Relaxed structures from a DFT study of the midpoint of the slip by 1/6[11-2] on (111) in a random fcc Au0.75Pt0.25 alloy

They can include metastable forms and reference structures, such as a clean host or a free molecule. Learned potentials proposed many of the starting structures, and made any amorphous part.

The alloy (54 Au and 18 Pt atoms), relaxed in r2SCAN with the slip held at 50% of its length:
72
Lattice="8.6439 -4.9906 0 0 9.9811 0 -0.7203 0.4159 14.2094" pbc="T T T"
Au 6.489 -3.723 1.284
Au 5.021 -1.224 1.343
Au 7.928 -1.226 1.28
Au 3.638 1.229 1.33
Pt 6.551 1.281 1.332
Au 5.1 3.731 1.312
Pt 7.953 3.709 1.338
Au 2.181 3.751 1.268
Au 3.558 6.224 1.298
Pt 0.702 6.264 1.291
Au 2.119 8.719 1.342
Au 0.686 1.232 1.351
Au 5.042 -2.892 3.676
Pt 7.946 -2.909 3.704
Pt 3.569 -0.453 3.7
Au 6.498 -0.421 3.658
Au 2.149 2.031 3.663
Au 5.045 2.047 3.687
Au 7.939 2.106 3.665
Au 0.74 4.57 3.652
Au 3.601 4.563 3.692
Au 6.503 4.617 3.661
Au 2.15 7.071 3.717
Pt 0.7 9.566 3.689
Au 6.504 -2.091 6.022
Au 2.158 0.371 6.003
Au 5.019 0.373 6.021
Au 7.943 0.433 6.023
Au 0.749 2.948 6.034
Au 3.6 2.938 6.036
Au 5.019 5.438 6.043
Au 7.946 5.379 6.036
Pt 0.712 7.897 6.032
Pt 3.563 7.866 6.033
Au 6.492 2.908 6.052
Pt 2.16 5.46 6.075
Au 5.012 -1.281 8.35
Pt 2.171 3.806 8.344
Au 7.933 -1.281 8.415
Au 6.475 1.227 8.411
Au 0.721 1.254 8.397
Au 3.585 1.292 8.378
Pt 7.926 3.71 8.392
Au 5.049 3.762 8.406
Pt 3.573 6.245 8.354
Au 6.501 6.199 8.407
Au 0.709 6.251 8.385
Au 2.143 8.727 8.364
Au 3.604 -0.386 10.729
Au 2.127 2.107 10.713
Pt 7.93 2.114 10.72
Pt 6.527 4.543 10.714
Au 0.712 4.583 10.725
Au 3.599 4.59 10.701
Au 5.059 7.049 10.704
Pt 7.895 -2.939 10.778
Au 6.494 -0.424 10.758
Au 5.071 2.096 10.784
Au 2.155 7.083 10.753
Au 0.685 9.55 10.751
Pt 6.47 -2.069 13.067
Au 2.142 0.383 13.098
Au 7.957 0.455 13.083
Au 0.667 2.916 13.092
Au 3.554 2.918 13.105
Au 6.533 2.925 13.12
Pt 2.171 5.414 13.07
Au 5.038 5.391 13.056
Au 7.888 5.413 13.122
Pt 0.749 7.873 13.109
Au 3.623 7.882 13.103
Au 5.056 0.425 13.155

The alloy (54 Au and 18 Pt atoms), relaxed in r2SCAN with the slip held at 50% of its length:
72
Lattice="8.6439 -4.9906 0 0 9.9811 0 0 -0.8318 14.2084" pbc="T T T"
Au 8.621 -1.602 1.209
Au 4.333 0.85 1.231
Pt 7.228 0.866 1.211
Au 5.807 3.306 1.221
Au 2.848 3.37 1.199
Au 4.315 5.794 1.236
Pt 1.433 5.856 1.155
Pt 0.048 8.251 1.242
Au 7.238 -4.175 1.261
Au 2.867 -1.689 1.282
Au 5.764 -1.664 1.262
Au 1.422 0.823 1.276
Au 5.785 0.803 3.643
Au 7.21 3.376 3.638
Au 0.017 5.873 3.59
Pt 4.311 -1.696 3.691
Au 7.233 -1.69 3.661
Pt 0.031 0.8 3.718
Au 2.892 0.758 3.666
Au 1.451 3.291 3.66
Au 4.297 3.33 3.659
Au 2.841 5.852 3.666
Au 5.754 5.86 3.668
Pt 1.417 8.331 3.669
Au 7.225 -3.341 6.031
Au 2.878 -0.883 6.005
Au 5.744 -0.865 6.01
Au 1.472 1.694 6.042
Au 4.323 1.698 6.019
Au 7.215 1.657 6.026
Au 0.023 4.186 6.007
Au 5.735 4.189 6.025
Pt 1.429 6.647 6.018
Pt 4.279 6.618 6.016
Au 0.018 9.111 6.039
Pt 2.881 4.219 6.056
Au 5.731 -2.528 8.339
Pt 2.895 2.563 8.335
Pt 4.292 4.997 8.345
Au 1.439 0.005 8.392
Au 4.305 0.047 8.36
Au 7.198 -0.022 8.398
Au 0.013 2.461 8.414
Au 5.769 2.518 8.392
Au 1.431 5.002 8.373
Au 7.218 4.952 8.403
Pt -0.001 7.45 8.382
Au 2.864 7.475 8.355
Au 7.218 -1.683 10.748
Au 4.324 -1.633 10.713
Au 2.848 0.86 10.693
Au 1.441 3.338 10.719
Pt 7.241 3.296 10.704
Au 4.317 3.353 10.702
Au 5.779 5.806 10.703
Pt 0.008 5.854 10.71
Au 1.409 8.302 10.738
Pt 8.609 -4.191 10.78
Au 5.787 0.847 10.755
Au 2.878 5.837 10.751
Pt 7.189 -3.342 13.078
Au 2.871 -0.849 13.088
Au 5.784 -0.841 13.11
Au 1.4 1.659 13.065
Au 4.285 1.684 13.067
Au 7.248 1.674 13.067
Au 8.632 4.143 13.102
Au 0.02 4.183 13.05
Pt 2.87 4.187 13.084
Au 5.755 4.157 13.053
Pt 1.466 6.641 13.09
Au 4.33 6.649 13.095

The alloy (54 Au and 18 Pt atoms), relaxed in r2SCAN with the slip held at 50% of its length:
72
Lattice="8.6439 -4.9906 0 0 9.9811 0 0.7203 0.4159 14.2145" pbc="T T T"
Au 5.758 -1.648 1.209
Au 8.621 -1.636 1.186
Au 1.416 0.813 1.238
Au 4.347 0.83 1.234
Pt 7.251 0.869 1.197
Au 2.875 3.344 1.189
Au 5.819 3.31 1.231
Pt 8.683 3.298 1.188
Pt 1.435 5.847 1.154
Au 4.303 5.797 1.227
Au 7.201 5.827 1.2
Au 2.859 8.307 1.253
Au 7.178 -0.826 3.549
Au 8.665 1.682 3.511
Au 1.421 4.145 3.525
Pt 8.664 -3.335 3.572
Pt 4.29 -0.864 3.598
Au 2.854 1.629 3.573
Au 5.752 1.642 3.589
Au 4.323 4.164 3.631
Au 7.263 4.185 3.573
Au 2.882 6.641 3.634
Au 5.78 6.681 3.585
Pt 1.455 9.144 3.587
Pt 4.953 -2.117 5.988
Au 7.929 -2.092 5.966
Au 0.714 0.386 5.986
Au 3.602 0.383 5.983
Au 6.478 0.378 6.009
Au 5.061 2.93 6.028
Au 7.96 2.893 6.01
Au 2.208 2.957 6.004
Au 0.759 5.42 5.975
Au 6.449 5.438 6.008
Pt 2.147 7.909 6.002
Pt 3.606 5.454 6.086
Au 3.586 -1.259 8.348
Au 6.453 -1.288 8.319
Pt 3.614 3.804 8.349
Au 7.939 -3.778 8.377
Au 7.925 1.229 8.392
Au 2.152 1.252 8.365
Au 5.025 1.288 8.365
Au 0.726 3.708 8.383
Au 6.492 3.767 8.384
Pt 5.015 6.245 8.351
Au 2.147 6.254 8.377
Pt 0.725 8.707 8.378
Au 6.501 -2.928 10.689
Au 2.133 -0.431 10.727
Au 5.05 -0.39 10.706
Au 7.94 -0.431 10.734
Au 3.565 2.104 10.686
Au 6.508 2.097 10.749
Pt 7.961 4.549 10.692
Au 2.154 4.584 10.713
Au 5.036 4.597 10.705
Pt 0.728 7.106 10.711
Pt 0.687 2.051 10.759
Au 3.595 7.079 10.753
Au 6.467 5.4 13.043
Au 5.048 -2.089 13.082
Pt 7.908 -2.089 13.055
Au 0.71 0.405 13.074
Au 3.598 0.402 13.076
Au 6.506 0.418 13.101
Au 2.123 2.907 13.057
Au 5.01 2.927 13.072
Au 7.965 2.925 13.064
Au 0.741 5.43 13.054
Pt 3.584 5.426 13.096
Pt 2.19 7.883 13.093

The alloy (54 Au and 18 Pt atoms), relaxed in r2SCAN with the slip held at 50% of its length:
72
Lattice="8.6439 -4.9906 0 0 9.9811 0 -0.7203 0.4159 14.2118" pbc="T T T"
Au 7.204 -4.146 1.197
Au 5.763 -1.645 1.206
Au 1.411 0.82 1.236
Au 4.349 0.829 1.223
Pt 7.253 0.865 1.203
Au 2.867 3.339 1.174
Au 5.818 3.306 1.21
Au -0.016 3.353 1.199
Pt 1.432 5.843 1.151
Au 4.305 5.795 1.201
Pt 0.039 8.288 1.18
Au 2.856 8.311 1.228
Au 7.208 -0.833 3.548
Au 1.453 4.16 3.54
Au 7.233 4.192 3.541
Au 0.014 6.683 3.51
Pt 1.42 9.152 3.548
Au 5.767 -3.304 3.563
Pt 4.295 -0.869 3.56
Au 2.863 1.62 3.553
Au 5.766 1.633 3.574
Pt 0.022 1.662 3.594
Au 4.32 4.145 3.579
Au 2.877 6.647 3.566
Au 7.209 -2.512 5.927
Au 2.882 -0.046 5.878
Au 5.738 -0.035 5.909
Au 1.453 2.533 5.936
Au 4.319 2.527 5.928
Au 0.02 5.011 5.913
Au 5.74 5.013 5.935
Pt 1.467 7.472 5.868
Pt 4.276 7.454 5.91
Au 0.021 9.939 5.946
Au 7.233 2.497 5.95
Pt 2.863 5.055 5.965
Au 5.018 -1.28 8.312
Au 3.573 1.268 8.321
Pt 2.202 3.793 8.307
Pt 3.585 6.241 8.299
Au 0.725 6.27 8.327
Au 2.127 8.724 8.315
Au 7.961 -1.272 8.369
Au 0.696 1.249 8.369
Au 6.489 1.225 8.369
Pt 7.896 3.719 8.408
Au 5.037 3.761 8.369
Au 6.489 6.212 8.38
Au 3.608 -0.388 10.687
Au 6.507 -0.429 10.725
Au 2.125 2.101 10.672
Au 5.068 2.093 10.731
Pt 7.931 2.11 10.712
Au 0.724 4.587 10.691
Au 3.593 4.598 10.692
Pt 6.508 4.55 10.708
Au 2.16 7.076 10.726
Au 5.053 7.06 10.685
Au 0.69 9.545 10.73
Pt 7.889 -2.937 10.756
Au 0.681 2.909 13.047
Au 5.026 5.403 13.033
Pt 6.47 -2.085 13.052
Au 2.156 0.404 13.063
Au 5.067 0.418 13.09
Au 7.947 0.434 13.052
Au 3.57 2.925 13.055
Au 6.523 2.92 13.059
Pt 2.144 5.426 13.081
Au 7.912 5.398 13.072
Pt 0.748 7.877 13.078
Au 3.607 7.897 13.066

The alloy (54 Au and 18 Pt atoms), relaxed in r2SCAN with the slip held at 50% of its length:
72
Lattice="8.6439 -4.9906 0 0 9.9811 0 0 -0.8318 14.2099" pbc="T T T"
Pt 1.436 5.844 1.146
Au 7.201 -4.144 1.182
Au 2.857 -1.673 1.235
Au 5.762 -1.645 1.19
Au 8.63 -1.637 1.189
Au 1.411 0.818 1.229
Au 4.353 0.823 1.217
Pt 7.253 0.869 1.191
Au 2.867 3.336 1.171
Au 5.817 3.309 1.199
Au 4.3 5.796 1.198
Pt 0.038 8.29 1.169
Au 5.762 -3.307 3.55
Pt 1.423 -0.832 3.55
Au 7.203 -0.829 3.528
Au 2.869 1.612 3.544
Au 1.456 4.161 3.53
Au 7.231 4.192 3.524
Au 0.019 6.685 3.496
Pt 4.297 -0.871 3.566
Au 5.765 1.63 3.564
Pt 0.022 1.67 3.572
Au 4.323 4.14 3.573
Au 2.869 6.654 3.584
Pt 4.29 -2.531 5.903
Au 7.22 -2.505 5.887
Au 2.878 -0.051 5.878
Au 0.027 -0.023 5.89
Au 5.735 -0.042 5.906
Au 1.467 2.529 5.903
Au 4.318 2.516 5.918
Au 7.215 2.49 5.914
Au 0.017 5.022 5.877
Pt 2.879 5.049 5.937
Au 5.742 5.016 5.915
Pt 1.434 7.48 5.89
Au 2.867 -1.688 8.24
Au 5.744 -1.721 8.237
Pt 2.886 3.402 8.217
Pt 4.296 5.802 8.24
Pt 0.007 8.296 8.241
Au 7.234 -4.204 8.28
Au 7.197 0.824 8.302
Au 1.435 0.85 8.289
Au 4.29 0.87 8.274
Au 0.007 3.337 8.257
Au 5.765 3.338 8.29
Au 1.426 5.834 8.274
Pt 7.232 3.337 10.645
Pt 8.619 -4.201 10.729
Au 7.243 -1.671 10.695
Au 4.332 -1.645 10.675
Au 2.851 0.804 10.705
Au 5.787 0.864 10.715
Au 1.453 3.329 10.664
Au 4.301 3.349 10.679
Au 2.868 5.828 10.707
Au 5.774 5.839 10.655
Pt 0 5.858 10.717
Au 1.398 8.293 10.686
Pt 7.193 -3.334 13.037
Au 1.399 1.662 13.036
Au 7.24 1.685 13.041
Au 0.023 4.174 13.045
Au 5.747 4.162 13.013
Au 2.877 -0.858 13.069
Au 5.794 -0.828 13.071
Au 4.295 1.68 13.057
Au 8.634 4.149 13.057
Pt 2.858 4.175 13.075
Pt 1.467 6.631 13.075
Au 4.325 6.645 13.053

The alloy (54 Au and 18 Pt atoms), relaxed in r2SCAN with the slip held at 50% of its length:
72
Lattice="8.6439 -4.9906 0 0 9.9811 0 0.7203 0.4159 14.2169" pbc="T T T"
Pt 1.432 5.84 1.147
Au 5.759 -1.645 1.177
Au 8.629 -1.635 1.172
Au 1.41 0.814 1.221
Au 4.351 0.828 1.197
Pt 7.261 0.867 1.179
Au 2.872 3.34 1.168
Au 5.823 3.31 1.171
Pt 8.673 3.29 1.171
Au 4.304 5.802 1.177
Au 7.198 5.834 1.172
Au 2.858 8.312 1.228
Au 7.206 -0.831 3.515
Au 2.871 1.615 3.531
Au 5.765 1.634 3.543
Au 8.661 1.689 3.498
Au 1.455 4.158 3.523
Au 7.229 4.194 3.515
Au 5.762 6.678 3.538
Pt 1.421 9.149 3.543
Pt 8.669 -3.324 3.568
Pt 4.295 -0.871 3.552
Au 4.328 4.146 3.559
Au 2.867 6.651 3.574
Au 7.225 -2.503 5.88
Au 2.878 -0.05 5.863
Au 5.735 -0.042 5.876
Au 8.663 0.02 5.879
Au 1.471 2.532 5.902
Au 4.32 2.522 5.903
Au 7.212 2.493 5.902
Pt 2.88 5.041 5.933
Au 5.744 5.021 5.905
Au 8.67 4.965 5.888
Pt 4.283 7.449 5.889
Pt 1.428 7.48 5.886
Au 5.731 -1.696 8.206
Au 4.301 0.877 8.239
Pt 8.649 3.298 8.235
Pt 2.897 3.394 8.214
Au 1.437 5.835 8.246
Pt 4.286 5.823 8.21
Au 2.863 8.304 8.226
Au 8.65 -1.698 8.275
Au 1.443 0.837 8.263
Au 7.188 0.807 8.254
Au 5.767 3.353 8.276
Au 7.231 5.786 8.262
Pt 8.639 1.682 10.543
Au 5.767 6.631 10.547
Au 7.209 -0.85 10.635
Au 4.305 -0.805 10.587
Au 2.857 1.705 10.578
Au 5.792 1.68 10.646
Pt 7.271 4.131 10.57
Au 1.418 4.161 10.589
Au 4.328 4.2 10.611
Au 1.419 9.123 10.64
Pt 8.616 -3.354 10.671
Au 2.882 6.67 10.669
Au 5.039 -2.087 13.014
Pt 7.915 -2.104 13.034
Au 3.601 0.415 13.036
Au 2.128 2.911 13.029
Au 5.015 2.942 13.043
Au 7.951 2.903 12.993
Au 0.737 5.428 12.997
Au 6.467 5.405 12.964
Au 0.712 0.395 13.061
Au 6.528 0.414 13.07
Pt 3.568 5.429 13.079
Pt 2.189 7.894 13.102
